Relaxed structures: amorphous SiO2/HfO2 with an oxide layer of 75% Ba and 25% Pr

Each slab has the added oxide between SiO2 below and HfO2 above. Learned potentials melted, quenched and relaxed it. DFT then relaxed only its middle, for up to 12 steps.

A slab (Ba6Hf24O105Pr2Si24), relaxed in r2SCAN:
161
Lattice="10.5 0 0 0 10.5 0 0 0 30" pbc="T T F"
O 0.076 7.246 5.304
O 2.615 6.814 5.48
O 7.717 6.801 5.833
O 3.907 4.44 5.885
O 1.752 9.341 5.946
O 5.443 2.107 5.971
O 6.523 4.466 6.022
O 3.986 0.092 6.13
O 5.176 6.732 6.122
Si 1.427 7.761 6.056
Si 9.23 7.217 6.233
Si 3.738 6.014 6.313
O 6.92 10.473 6.316
Si 5.208 3.607 6.448
O 9.103 8.836 6.419
Si 5.449 0.635 6.65
Si 6.545 5.991 6.589
Si 2.524 10.424 6.878
O 1.488 1.186 7.104
Si 8.323 10.082 7.087
O 9.348 0.839 7.289
O 10.342 3.313 7.318
O 9.539 5.99 7.277
O 1.266 7.563 7.672
Si 0.108 1.765 7.798
O 3.376 6.123 7.897
O 5.057 3.62 8.064
Si 10.142 4.735 8.098
O 6.45 5.825 8.24
O 5.37 0.556 8.269
O 2.964 9.984 8.396
O 7.96 9.428 8.513
O 1.083 5.178 8.709
Si 2.001 6.512 8.669
Si 5.653 4.68 9.127
Si 4.172 0.146 9.275
O 0.561 1.585 9.331
O 9.442 4.248 9.571
O 7.486 1.308 9.824
O 6.69 3.832 9.953
O 2.411 7.294 9.994
Si 7.951 10.226 9.977
O 3.64 1.342 10.219
O 4.714 5.438 10.237
O 4.702 9.474 10.175
O 9.499 10.449 10.418
Si 0.165 0.98 10.771
Si 7.009 2.503 10.786
Si 9.589 3.771 11.14
Pr 5.702 7.777 11.084
O 7.228 9.419 11.103
O 0.016 2.434 11.535
O 3.486 3.422 11.513
Si 4.133 1.934 11.646
Si 2.441 7.297 11.627
O 5.768 2.05 11.691
O 8.194 3.106 11.722
Si 3.996 4.923 11.672
O 0.926 0.085 11.931
O 2.598 5.703 11.917
O 0.986 7.853 12.04
O 10.102 4.965 12.093
O 3.652 8.057 12.35
O 7.492 6.994 12.396
Si 0.512 9.202 12.778
O 4.969 5.117 12.898
O 9.382 9.092 12.901
O 3.65 1.373 13.042
Si 8.454 7.823 13.339
Si 10.107 5.171 13.742
O 9.44 6.693 14.068
Ba 9.885 1.531 14.204
O 1.091 9.317 14.259
O 9.153 4.057 14.387
O 1.044 5.234 14.44
Ba 3.011 3.652 14.508
Ba 6.821 5.301 14.541
Ba 3.547 9.922 14.502
O 7.499 8.376 14.562
O 7.686 0.375 15.544
O 1.686 1.523 15.487
Si 7.44 9.296 15.9
Ba 0.778 7.327 16.063
O 6.51 3.235 16.232
O 5.221 6.3 16.505
O 5.918 9.182 16.464
O 9.625 2.163 16.886
O 8.621 8.782 16.909
Hf 7.655 1.812 16.979
O 2.918 8.626 17.068
O 2.423 3.692 17.168
Hf 1.396 1.945 17.32
Hf 4.817 7.903 17.545
Pr 5.481 4.445 18.043
O 2.948 0.911 18.284
Ba 9.31 4.283 18.384
O 7.731 0.341 18.469
O 0.43 8.354 18.503
O 0.363 0.39 18.609
O 7.336 5.59 18.565
O 0.755 5.796 18.579
O 3.682 6.169 18.697
Hf 9.24 9.478 18.725
O 6.877 2.662 18.772
Hf 2.154 9.461 18.811
Hf 2.326 4.586 19.049
O 1.067 2.969 19.309
O 5.91 7.728 19.292
O 4.013 9.088 19.405
O 3.9 3.269 19.638
O 8.887 8.007 19.982
Hf 3.818 1.385 20.137
Hf 7.461 1.431 20.214
Hf 7.332 6.62 20.214
Hf 0.329 6.94 20.195
Hf 0.181 1.539 20.371
O 9.057 2.654 20.356
Hf 3.982 7.235 20.372
O 2.025 8.091 20.421
O 9.127 0.128 20.684
O 2.074 0.48 20.744
O 5.593 0.675 20.7
O 9.195 5.634 20.75
O 2.068 5.551 20.813
O 5.531 5.731 20.817
O 0.346 1.559 22.418
O 3.836 1.559 22.418
O 7.342 1.554 22.416
O 0.349 6.806 22.399
O 3.832 6.807 22.401
O 7.342 6.801 22.397
O 0.344 4.277 22.611
O 3.844 4.278 22.611
O 7.343 4.272 22.602
O 0.347 9.531 22.601
O 3.842 9.531 22.601
O 7.344 9.527 22.595
Hf 5.594 0.145 22.893
Hf 9.095 0.144 22.894
Hf 2.094 0.15 22.899
Hf 2.094 5.394 22.89
Hf 5.594 5.389 22.885
Hf 9.094 5.388 22.885
Hf 0.344 2.807 24.006
Hf 3.844 2.808 24.005
Hf 7.344 2.805 24.002
Hf 0.346 8.054 23.986
Hf 3.842 8.056 23.986
Hf 7.344 8.053 23.981
O 2.093 1.512 24.381
O 5.594 1.509 24.371
O 9.094 1.507 24.373
O 2.094 3.957 24.424
O 5.597 3.954 24.424
O 9.09 3.953 24.423
O 2.092 6.762 24.364
O 5.592 6.76 24.352
O 9.095 6.757 24.353
O 2.094 9.204 24.418
O 5.596 9.2 24.413
O 9.093 9.198 24.411

A slab (Ba6Hf24O105Pr2Si24), relaxed in r2SCAN:
161
Lattice="10.5 0 0 0 10.5 0 0 0 30" pbc="T T F"
O 1.272 0.677 5.548
O 3.287 2.171 5.514
O 3.533 9.895 5.459
O 3.229 7.18 5.808
O 9.991 2.781 5.902
O 2.45 4.68 6.025
Si 2.821 0.724 6.062
O 5.011 3.895 6.202
O 9.232 0.253 6.251
Si 0.002 1.269 6.309
O 7.404 2.807 6.358
Si 3.462 3.5 6.421
Si 3.416 8.642 6.489
Si 2.376 6.126 6.719
Si 8.826 3.444 6.829
O 8.62 5.064 6.928
O 0.836 6.633 6.881
Si 6.089 3.212 7.206
O 1.993 8.897 7.285
O 4.726 8.61 7.422
O 7.237 9.408 7.376
O 6.768 6.92 7.622
Si 8.752 9.887 7.55
O 3.221 0.674 7.668
O 9.786 8.64 7.723
Si 0.744 7.982 7.812
O 0.48 1.343 7.868
O 5.498 1.942 8.028
O 3.233 3.182 8.021
Si 7.53 5.58 8.044
Si 6.188 8.374 8.04
O 3.021 6.167 8.234
O 6.457 4.384 8.257
O 9.069 2.975 8.371
Si 3.953 1.817 8.57
O 8.807 0.345 8.869
Si 9.789 1.639 8.928
Ba 0.391 4.728 9.203
O 8.502 5.848 9.282
O 1.159 7.558 9.33
O 6.205 8.625 9.617
Si 2.648 6.909 9.693
O 3.692 1.546 10.117
O 3.832 7.815 10.151
O 10.263 2.055 10.401
O 2.193 5.879 10.851
Si 5.243 8.286 10.902
O 8.018 3.252 11.113
O 5.345 3.087 11.251
Si 3.902 2.384 11.52
O 2.692 3.486 11.532
O 5.998 6.959 11.548
Si 9.574 3.019 11.602
O 10.322 4.41 11.55
Ba 8.829 6.62 11.693
O 4.968 9.417 11.919
Si 6.708 3.299 12.075
Si 2.681 4.983 12.164
O 4.201 5.374 12.426
O 10.3 8.536 12.597
O 6.692 4.777 12.796
O 3.875 1.605 12.902
Si 5.603 6.027 12.851
O 9.54 2.282 13.033
O 6.899 2.046 13.079
O 8.498 10.427 13.392
O 1.88 5.348 13.509
Si 9.235 8.957 13.709
Si 8.289 1.504 13.776
O 8.064 7.842 13.842
O 5.529 6.847 14.19
Ba 5.915 9.717 14.209
Ba 1.872 8.278 14.43
Si 3.293 1.679 14.478
O 2.283 0.431 14.633
O 2.801 3.236 14.653
Si 2.276 4.74 15.079
O 9.893 8.959 15.196
O 8.155 1.701 15.324
O 4.519 1.266 15.477
O 3.452 5.695 15.696
O 4.06 8.711 15.779
O 0.966 4.899 15.973
Ba 10.384 0.766 16.223
Hf 5.028 6.954 16.23
Pr 8.594 7.234 16.311
O 6.679 8.425 16.508
O 6.602 5.657 16.658
Hf 3.326 10.422 16.766
O 2.15 1.627 16.944
O 1.624 9.328 16.867
Ba 6.499 1.984 17.369
O 5.088 10.337 18.007
O 10.359 7.442 18.182
Pr 1.304 5.352 18.348
O 5.187 7.161 18.314
O 7.927 10.41 18.364
O 7.788 3.915 18.513
O 2.895 3.591 18.552
O 7.839 7.232 18.586
O 2.579 7.298 18.572
Hf 6.517 8.962 18.591
Hf 6.702 5.573 18.731
O 2.74 0.045 18.789
Hf 1.646 1.926 18.81
O 0.186 0.401 18.875
O 0.083 3.165 18.891
Hf 1.306 8.896 18.862
O 5.119 1.959 19.86
O 5.154 5.207 19.907
Hf 9.057 0.04 20.052
Hf 4.196 0.163 20.136
Hf 9.056 3.776 20.064
O 10.277 5.477 20.086
Hf 3.887 7.149 20.06
Hf 9.271 7.205 20.09
Hf 3.984 3.616 20.186
O 5.2 8.908 20.202
O 10.379 8.87 20.359
O 8.319 1.892 20.541
O 7.821 8.919 20.522
O 2.618 1.904 20.617
O 2.711 5.437 20.578
O 7.81 5.503 20.57
O 2.644 8.834 20.591
O 3.822 0.165 22.222
O 9.074 0.155 22.236
O 3.823 3.662 22.222
O 9.076 3.657 22.239
O 3.824 7.164 22.218
O 9.075 7.159 22.239
O 1.295 0.159 22.417
O 6.548 0.169 22.429
O 1.298 3.662 22.42
O 6.549 3.665 22.427
O 1.295 7.162 22.416
O 6.551 7.167 22.428
Hf 2.415 1.912 22.703
Hf 7.666 1.915 22.723
Hf 2.414 5.414 22.703
Hf 7.666 5.415 22.723
Hf 2.414 8.912 22.701
Hf 7.666 8.918 22.721
Hf 5.074 0.167 23.811
Hf 10.333 0.158 23.816
Hf 5.076 3.666 23.81
Hf 10.335 3.659 23.818
Hf 5.076 7.167 23.807
Hf 10.334 7.16 23.818
O 0.985 1.909 24.235
O 3.784 1.919 24.179
O 6.226 1.919 24.245
O 9.043 1.909 24.192
O 0.981 5.413 24.235
O 3.783 5.419 24.177
O 6.223 5.417 24.24
O 9.038 5.408 24.196
O 0.982 8.907 24.235
O 3.783 8.917 24.175
O 6.223 8.918 24.241
O 9.039 8.915 24.195

A slab (Ba6Hf24O105Pr2Si24), relaxed in r2SCAN:
161
Lattice="10.5 0 0 0 10.5 0 0 0 29" pbc="T T F"
O 6.418 1.572 5.084
O 6.151 4.342 5.11
O 4.098 6.416 5.085
O 1.29 6.825 5.13
O 9.166 7.465 5.23
O 8.534 3.008 5.257
O 7.341 9.453 5.391
O 4.811 10.078 5.649
O 0.769 2.7 5.656
Si 6.956 3.012 5.654
O 10.021 4.987 5.719
Si 5.498 5.743 5.718
O 6.619 6.899 5.662
Si 6.309 0.128 5.844
Si 2.75 7.057 5.824
Si 10.364 6.546 5.86
Si 7.791 7.989 5.944
O 2.642 0.963 6.114
Si 9.867 3.431 6.065
O 2.774 8.665 6.055
Si 3.431 10.082 6.478
Si 2.055 2.389 6.613
O 3.116 3.634 6.633
O 5.06 5.32 7.224
O 2.64 6.227 7.218
O 6.863 2.955 7.287
O 6.517 0.387 7.429
O 10.346 6.828 7.471
O 9.66 3.035 7.64
Si 3.524 4.917 7.577
O 8.091 8.083 7.552
O 3.594 10.123 8.085
O 1.585 2.335 8.171
Si 6.589 1.735 8.314
O 10.177 0.326 8.401
Si 9.029 7.041 8.391
Si 10.496 1.981 8.574
O 8.13 5.674 8.565
O 7.907 1.743 9.232
O 3.363 4.949 9.192
O 5.357 2.013 9.341
O 2.927 7.755 9.429
Si 3.742 9.181 9.441
O 9.511 8.156 9.54
Si 9.853 9.811 9.667
O 5.265 8.79 9.932
O 10.133 2.289 10.114
Si 7.532 5.357 10.079
O 6.273 4.342 10.163
Si 3.083 6.25 10.188
O 6.986 6.852 10.452
O 0.75 9.684 10.455
Si 5.745 2.881 10.689
O 3.275 10.124 10.699
O 8.783 10.473 10.694
Si 8.641 1.669 10.753
Si 5.653 7.575 10.957
O 1.882 5.83 11.141
O 4.451 6.51 11.059
O 8.624 4.957 11.185
O 7.097 2.232 11.452
Si 1.887 10.019 11.552
O 4.617 2.816 11.804
Ba 10.388 7.181 11.906
O 9.322 1.966 12.287
O 1.702 0.774 12.524
O 6.01 8.15 12.454
Ba 1.936 3.382 12.572
O 1.818 8.775 12.578
Ba 5.236 0.464 12.919
Pr 7.64 4.314 13.224
O 8.283 6.821 13.414
Si 6.751 7.269 13.71
Si 9.319 1.399 13.802
O 5.97 5.856 13.955
O 9.73 10.313 14.077
O 7.754 1.628 14.372
Hf 1.314 9.833 14.353
O 10.439 2.334 14.572
O 3.394 10.16 14.58
O 6.658 8.322 14.943
O 1.508 4.495 15.028
O 1.181 8.085 15.09
O 3.542 2.776 15.156
O 8.696 4.512 15.256
Ba 3.815 7.572 15.747
Ba 9.431 7.156 15.926
Pr 7.632 10.232 15.854
Si 2.632 3.852 16.032
O 1.456 0.395 16.131
Hf 10.317 3.724 16.078
O 5.514 0.592 16.157
Hf 3.438 0.929 16.156
Ba 6.044 3.791 16.726
O 3.467 4.983 16.835
O 1.724 2.905 17.066
O 9.476 9.851 17.123
O 0.046 5.39 17.32
O 9.56 2.396 17.462
O 3.694 9.755 17.587
O 4.192 2.104 17.748
Hf 0.375 0.763 17.813
O 5.544 6.047 17.789
Hf 5.594 0.468 18.263
O 8.079 7.405 18.34
O 7.137 9.762 18.27
O 6.893 1.943 18.42
O 0.761 9.415 18.664
O 7.526 4.46 18.877
Hf 3.802 5.842 18.948
O 2.321 7.252 18.866
Hf 9.028 9.149 19.02
O 1.93 1.004 19.12
Hf 8.523 2.713 19.23
Hf 0.555 5.786 19.158
Hf 3.044 2.692 19.257
O 2.151 4.521 19.256
Hf 6.852 6.255 19.267
Hf 2.64 9.41 19.251
O 9.531 0.723 19.57
O 4.622 4.086 19.706
O 4.393 0.499 19.82
O 10.01 4.12 19.765
O 4.965 7.36 19.782
O 10.087 7.485 19.783
O 3.333 2.353 21.34
O 8.583 2.353 21.343
O 3.333 5.855 21.34
O 8.583 5.854 21.343
O 3.334 9.353 21.34
O 8.584 9.351 21.342
O 0.611 2.35 21.542
O 5.862 2.352 21.538
O 0.611 5.849 21.541
O 5.862 5.851 21.537
O 0.612 9.35 21.54
O 5.861 9.352 21.537
Hf 4.751 0.603 21.825
Hf 10 0.598 21.827
Hf 4.75 4.103 21.823
Hf 9.999 4.099 21.828
Hf 4.749 7.602 21.823
Hf 9.999 7.599 21.828
Hf 2.087 2.349 22.927
Hf 7.336 2.351 22.928
Hf 2.087 5.849 22.927
Hf 7.336 5.851 22.928
Hf 2.088 9.348 22.927
Hf 7.335 9.351 22.927
O 3.384 0.601 23.297
O 6.191 0.602 23.349
O 8.632 0.6 23.3
O 3.382 4.101 23.296
O 8.632 4.103 23.301
O 3.383 7.602 23.299
O 6.191 7.602 23.349
O 8.632 7.602 23.302
O 0.942 0.598 23.353
O 0.941 4.1 23.355
O 6.191 4.103 23.351
O 0.943 7.599 23.352

A slab (Ba6Hf24O105Pr2Si24), relaxed in r2SCAN:
161
Lattice="10.5 0 0 0 10.5 0 0 0 30" pbc="T T F"
O 2.559 4.74 5.402
O 4.433 6.752 5.415
O 5.259 4.156 5.471
O 10.474 4.151 5.738
Si 4.066 5.213 5.849
O 2.59 8.597 5.848
O 5.133 9.379 5.911
O 5.955 1.586 5.956
O 7.864 3.404 6.149
O 10.284 9.016 6.126
Si 6.244 3.152 6.335
Si 4.122 8.143 6.254
Si 1.242 4.993 6.353
O 0.971 6.608 6.384
O 7.634 10.082 6.412
Si 6.064 0.06 6.569
Si 1.165 8.214 6.556
Si 9.262 3.897 6.813
Si 8.955 9.348 7.052
O 3.843 5.244 7.448
O 9.126 5.378 7.455
O 8.441 7.936 7.625
O 5.896 3.523 7.881
O 1.379 4.453 7.905
O 4.256 7.725 7.852
O 9.848 2.943 8.028
O 5.434 0.229 8.069
O 1.408 8.662 8.089
O 6.817 6.023 8.229
Si 8.358 6.497 8.305
O 9.446 10.3 8.266
Si 3.867 6.323 8.642
Si 6.134 4.733 8.943
Si 0.545 3.571 9.002
O 2.526 6.555 9.429
Si 1.728 7.987 9.564
Si 5.799 10.369 9.624
O 4.818 5.473 9.651
Si 8.892 0.047 9.78
O 1.388 2.487 9.808
O 8.786 6.43 9.825
O 7.311 0.529 9.883
O 0.014 4.703 10.019
O 5.972 8.773 10.022
O 6.903 4.084 10.194
O 0.488 7.441 10.364
O 4.662 0.573 10.544
O 9.791 1.135 10.596
O 2.673 8.857 10.552
O 8.993 9.197 10.622
Si 10.074 6.181 10.867
Si 0.707 1.762 11.105
O 6.703 6.358 11.434
Si 6.121 7.865 11.404
O 1.894 0.776 11.528
Si 7.038 4.779 11.681
Si 3.543 0.816 11.773
Ba 3.048 5.056 11.948
O 4.618 7.657 11.948
O 8.551 4.285 12.099
O 9.242 7.048 12.139
Si 3.21 8.519 12.104
Si 8.783 8.567 12.107
O 0.414 5.423 12.218
O 0.316 2.807 12.294
O 7.139 8.729 12.359
O 3.896 2.194 12.452
O 6.05 4.126 12.74
O 3.705 9.967 12.687
Si 10.021 4.194 12.82
Ba 7.306 1.401 12.876
O 2.292 7.578 12.957
O 9.544 9.491 13.17
O 9.259 1.263 14.365
O 9.955 4.259 14.395
Pr 4.666 3.284 14.495
O 2.801 4.63 14.45
Si 9.495 10.206 14.672
Ba 0.96 6.556 14.908
Ba 1.164 2.206 15.017
O 6.362 1.62 15.338
O 0.446 9.981 15.403
O 8.303 9.498 15.458
O 3.633 1.483 15.74
O 5.618 4.517 16.12
Pr 5.269 6.737 16.322
O 5.762 9.079 16.281
Hf 5.187 0.464 16.387
Ba 8.129 3.533 16.508
O 2.367 8.103 17.021
O 0.002 2.761 17.137
O 7.299 6.949 17.132
O 9.901 7.807 17.139
Hf 7.8 8.81 17.281
Hf 0.645 9.398 17.339
Ba 3.825 3.248 17.922
O 9.401 10.358 18.026
O 4.835 1.003 18.264
O 1.496 0.457 18.424
O 4.438 6.213 18.413
O 1.221 5.888 18.579
O 8.703 5.084 18.729
O 6.701 9.769 18.747
Hf 2.701 7.3 18.808
Hf 0.092 2.069 18.914
Hf 9.704 6.84 18.971
O 8.476 2.132 19.236
O 0.982 8.449 19.328
O 1.871 3.096 19.356
O 8.63 8.39 19.514
O 6.052 3.765 19.628
O 3.58 8.92 19.756
Hf 5.078 10.425 19.932
Hf 8.413 10.417 19.913
Hf 8.176 3.966 20.219
Hf 5.204 5.387 20.192
Hf 1.796 10.104 20.236
Hf 1.279 4.725 20.281
O 10.161 3.505 20.444
O 10.382 0.551 20.582
O 3.135 5.903 20.612
O 3.346 0.839 20.678
O 6.891 6.067 20.713
O 10.326 6.163 20.748
O 6.725 0.759 20.754
O 1.525 4.827 22.32
O 5.027 4.828 22.321
O 8.528 4.827 22.319
O 1.527 10.076 22.322
O 5.025 10.077 22.322
O 8.528 10.076 22.322
O 1.527 2.102 22.514
O 5.027 2.103 22.516
O 8.524 2.103 22.514
O 1.526 7.354 22.512
O 5.026 7.354 22.515
O 8.526 7.353 22.514
Hf 3.276 0.987 22.805
Hf 6.775 0.988 22.805
Hf 10.275 0.987 22.804
Hf 3.275 6.238 22.803
Hf 6.775 6.238 22.803
Hf 10.275 6.238 22.802
Hf 1.527 3.573 23.903
Hf 5.027 3.574 23.904
Hf 8.526 3.574 23.904
Hf 1.526 8.823 23.904
Hf 5.027 8.824 23.905
Hf 8.527 8.823 23.905
O 3.276 2.426 24.33
O 6.775 2.426 24.332
O 10.275 2.426 24.327
O 3.275 4.868 24.277
O 6.778 4.867 24.277
O 10.275 4.868 24.277
O 3.275 7.676 24.329
O 6.777 7.675 24.331
O 10.277 7.675 24.328
O 3.276 10.117 24.28
O 6.776 10.116 24.279
O 10.277 10.118 24.279

A slab (Ba6Hf24O105Pr2Si24), relaxed in r2SCAN:
161
Lattice="10.5 0 0 0 10.5 0 0 0 30" pbc="T T F"
O 8.712 0.802 5.454
O 3.571 0.845 5.621
O 0.924 1.578 5.569
O 3.072 6.178 5.61
O 9.361 3.34 5.696
O 2.744 3.464 5.71
O 8.337 8.736 5.896
O 6.132 10.405 5.852
Si 9.87 1.815 6.034
O 0.664 5.128 6.017
Si 2.43 1.911 6.138
O 8.807 6.131 6.106
O 4.128 8.732 6.08
Si 7.721 10.218 6.198
Si 2.249 4.91 6.258
Si 9.651 4.77 6.44
Si 4.583 10.281 6.379
Si 3.612 7.319 6.666
Si 8.448 7.494 6.936
O 4.711 6.505 7.544
O 9.931 1.533 7.637
O 7.008 7.413 7.63
O 2.352 7.602 7.676
O 2.51 1.845 7.765
O 7.852 10.403 7.81
O 2.392 4.998 7.883
O 4.439 0.126 7.982
O 9.295 4.494 8.012
O 9.434 7.773 8.214
O 7.606 2.42 8.306
O 6.715 4.896 8.394
Si 6.062 6.389 8.405
Si 8.604 1.15 8.491
Si 2.115 6.365 8.715
Si 3.667 1.329 8.784
Si 7.96 3.932 8.765
O 0.59 6.161 9.148
O 4.771 2.489 9.16
Ba 1.155 9.959 9.319
Si 9.894 7.099 9.651
O 5.864 6.85 9.943
O 9.016 0.824 10.012
O 2.875 0.864 10.065
O 2.967 6.487 10.061
O 8.279 3.89 10.339
O 8.676 6.355 10.289
Si 4.677 3.198 10.627
O 5.7 4.403 10.619
O 0.084 8.112 10.716
O 3.261 3.969 10.893
Si 5.772 5.876 11.259
Si 8.441 5.158 11.413
O 6.781 0.088 11.474
Si 8.377 0.464 11.543
Ba 0.794 3.098 11.526
Si 3.023 5.556 11.463
O 5.145 2.213 11.787
O 9.428 9.859 12.009
O 7.114 5.79 12.139
O 4.426 6.124 12.105
O 9.624 4.772 12.324
Si 0.12 8.758 12.335
O 1.624 9.476 12.277
Si 5.587 0.792 12.418
O 8.505 1.778 12.444
O 1.76 5.463 12.354
O 4.193 10.482 12.587
O 1.77 1.456 13.062
Si 2.591 0.084 13.157
O 10.309 7.823 13.537
O 6.356 1.074 13.851
Si 7.993 1.687 14.074
O 8.026 3.164 14.646
Ba 10.457 5.298 14.647
O 2.763 10.281 14.73
O 8.944 0.584 14.771
Pr 0.717 1.195 15.659
Pr 4.726 1.13 15.999
O 7.952 5.61 16.039
Ba 8.511 8.643 16.02
O 2.724 2.746 16.103
O 3.087 5.465 16.052
Ba 2.264 8.002 16.08
O 9.991 2.965 16.57
Hf 8.01 3.832 16.64
O 0.199 6.624 16.607
O 0.299 9.731 16.621
O 5.764 9.716 16.61
O 6.125 2.878 16.678
Si 2.834 4.144 16.925
Ba 5.47 6.256 17.168
O 1.559 4.361 17.975
O 1.449 1.14 18.17
O 4.003 4.131 18.157
O 4.205 1.073 18.307
O 4.004 8.269 18.276
O 9.446 4.531 18.439
O 9.392 8.196 18.432
O 6.68 1.021 18.521
O 9.455 1.061 18.538
O 6.852 4.478 18.499
Hf 0.073 6.44 18.508
O 1.402 8.062 18.519
Hf 0.201 2.77 18.634
O 6.712 7.911 18.639
Hf 5.543 9.649 18.669
Hf 0.298 9.862 18.674
Hf 5.618 2.742 18.789
Hf 2.86 1.095 19.872
Hf 2.899 8.022 19.918
Hf 8.051 1.003 20.009
Hf 8.188 4.404 20.023
Hf 2.866 4.58 19.957
O 1.538 6.103 19.973
Hf 8.124 8.209 19.994
O 1.696 2.834 20.085
O 1.735 9.916 20.119
O 6.967 2.765 20.331
O 9.074 6.315 20.33
O 6.93 9.818 20.286
O 4.249 2.799 20.404
O 9.502 2.85 20.397
O 4.101 6.249 20.389
O 4.223 9.79 20.392
O 9.48 9.8 20.431
O 8.285 1.048 22.092
O 3.033 1.053 22.094
O 3.034 4.541 22.085
O 8.288 4.559 22.084
O 3.039 8.03 22.09
O 8.291 8.058 22.083
O 0.312 1.049 22.298
O 5.558 1.051 22.288
O 5.563 4.55 22.272
O 0.311 4.552 22.286
O 5.564 8.046 22.274
O 0.318 8.053 22.283
Hf 4.442 2.801 22.574
Hf 9.699 2.802 22.577
Hf 4.443 6.296 22.568
Hf 9.698 6.305 22.57
Hf 4.45 9.796 22.572
Hf 9.698 9.8 22.581
Hf 1.783 1.048 23.682
Hf 7.03 1.052 23.672
Hf 1.782 4.548 23.673
Hf 7.027 4.554 23.665
Hf 1.782 8.044 23.675
Hf 7.032 8.05 23.665
O 8.318 2.808 24.038
O 3.072 6.287 24.044
O 8.319 6.309 24.035
O 3.074 9.792 24.038
O 8.322 9.801 24.048
O 0.632 2.803 24.107
O 3.073 2.801 24.05
O 5.88 2.807 24.097
O 0.629 6.302 24.102
O 5.877 6.301 24.094
O 0.634 9.794 24.112
O 5.883 9.797 24.096

A slab (Ba6Hf24O105Pr2Si24), relaxed in r2SCAN:
161
Lattice="10.5 0 0 0 10.5 0 0 0 30" pbc="T T F"
O 4.519 5.859 5.383
O 6.736 7.377 5.522
O 4.384 8.617 5.485
O 4.951 3.143 5.717
O 5.227 0.574 5.92
O 8.844 5.83 5.86
Si 5.155 7.275 5.906
O 8.979 3.137 6.059
O 2.621 10.382 6.172
O 0.638 4.596 6.316
Si 4.517 4.554 6.374
Si 4.161 9.939 6.391
Si 8.043 7.101 6.457
O 9.036 8.365 6.519
O 8.569 0.456 6.565
O 1.422 2.11 6.627
Si 9.541 4.578 6.576
Si 5.426 1.963 6.734
Si 8.461 1.982 7.081
O 3.075 4.313 7.067
Si 1.598 0.597 7.207
Si 1.624 3.633 7.181
O 6.899 2.22 7.3
Si 9.264 9.726 7.355
O 0.322 10.137 7.4
O 5.689 4.797 7.481
O 5.017 7.252 7.532
O 7.51 6.721 7.954
O 4.37 9.854 8.031
O 4.508 1.939 8.088
O 9.303 4.631 8.209
Si 6.006 6.187 8.253
O 9.339 2.092 8.462
O 2.257 0.732 8.686
O 1.1 3.578 8.734
O 8.564 9.489 8.823
Si 3.866 0.668 8.872
Si 10.008 3.449 9.094
O 1.078 7.338 9.469
O 5.763 5.971 9.832
O 3.066 5.595 10.082
O 4.211 0.944 10.431
O 4.87 3.564 10.446
Si 2.391 7.084 10.425
Si 8.63 9.634 10.454
Si 4.529 5.161 10.616
O 9.79 3.216 10.69
O 3.572 8.082 10.734
Si 10.494 7.236 10.761
O 9.427 6.095 10.853
O 9.009 0.652 11.022
O 9.871 8.724 10.999
O 7.216 9.306 11.105
Si 4.249 2.327 11.29
Si 9.673 1.937 11.751
O 2.799 2.836 11.838
O 1.347 6.947 11.774
Ba 7.675 4.795 11.931
O 4.801 5.582 12.117
Pr 5.501 8.056 12.085
O 0.633 1.462 12.314
O 5.107 2 12.641
O 8.753 2.459 12.964
Si 1.867 2.218 13.051
O 4.988 9.934 13.264
O 7.608 7.968 13.495
Ba 2.636 5.604 13.601
Si 4.533 0.875 13.719
Ba 7.734 10.421 13.746
O 2.887 1.118 13.805
O 1.388 3.342 14.067
O 5.437 6.854 14.303
O 7.739 5.458 14.441
Si 7.058 6.941 14.614
O 5.248 1.151 15.143
Ba 9.356 3.75 15.332
O 2.343 6.277 16.027
O 7.205 7.445 16.17
O 10.142 1.346 16.311
Ba 2.179 0.611 16.516
Ba 5 5.774 16.56
O 7.661 0.349 16.84
Si 2.189 7.558 16.948
O 0.867 8.484 16.925
Hf 5.817 1.562 17.036
O 7.141 3.044 17.021
O 3.547 8.47 16.95
O 4.125 2.667 17.203
Si 9.121 0.821 17.402
Pr 7.414 8.616 18.123
O 9.547 10.043 18.35
O 5.345 10.195 18.36
O 2.183 7.215 18.646
O 9.083 1.916 18.686
O 9.27 4.483 18.747
O 5.498 7.331 18.735
O 2.155 4.519 18.832
O 5.641 4.591 18.821
O 9.325 7.366 18.797
O 1.995 2.01 18.868
O 2.193 9.824 18.879
Hf 0.442 8.617 19.029
Hf 3.978 8.734 19.008
O 5.792 2.105 19.06
Hf 3.878 3.348 19.139
Hf 7.425 3.461 19.092
Hf 0.465 3.473 19.313
O 7.445 10.132 20.217
Hf 5.704 6.071 20.339
Hf 9.138 6.087 20.326
Hf 5.72 0.643 20.401
Hf 2.159 0.688 20.394
Hf 9.126 0.688 20.434
Hf 2.226 5.993 20.364
O 7.453 4.904 20.507
O 3.934 4.897 20.595
O 0.34 10.095 20.561
O 4.001 10.098 20.6
O 0.437 4.898 20.68
O 3.856 7.442 20.741
O 3.853 2.125 20.78
O 0.33 2.153 20.832
O 7.563 2.183 20.822
O 0.533 7.421 20.752
O 7.421 7.35 20.782
O 2.183 1.015 22.478
O 5.675 1.013 22.479
O 9.17 1.013 22.48
O 2.18 6.271 22.453
O 5.673 6.267 22.457
O 9.171 6.268 22.454
O 2.18 3.542 22.663
O 5.675 3.54 22.674
O 9.176 3.539 22.669
O 2.182 8.798 22.651
O 5.685 8.796 22.654
O 9.18 8.797 22.652
Hf 0.43 7.682 22.932
Hf 3.932 7.679 22.933
Hf 7.43 7.678 22.936
Hf 0.428 2.427 22.961
Hf 3.927 2.424 22.965
Hf 7.425 2.425 22.966
Hf 2.179 5.02 24.042
Hf 5.675 5.02 24.049
Hf 9.177 5.019 24.044
Hf 2.183 10.258 24.055
Hf 5.682 10.258 24.058
Hf 9.18 10.257 24.057
O 0.429 1.053 24.431
O 3.929 1.052 24.44
O 7.425 1.054 24.441
O 0.427 6.312 24.403
O 3.925 6.311 24.411
O 7.425 6.312 24.412
O 0.429 3.872 24.478
O 3.924 3.869 24.486
O 7.427 3.872 24.484
O 0.432 9.109 24.47
O 3.933 9.108 24.47
O 7.434 9.109 24.475
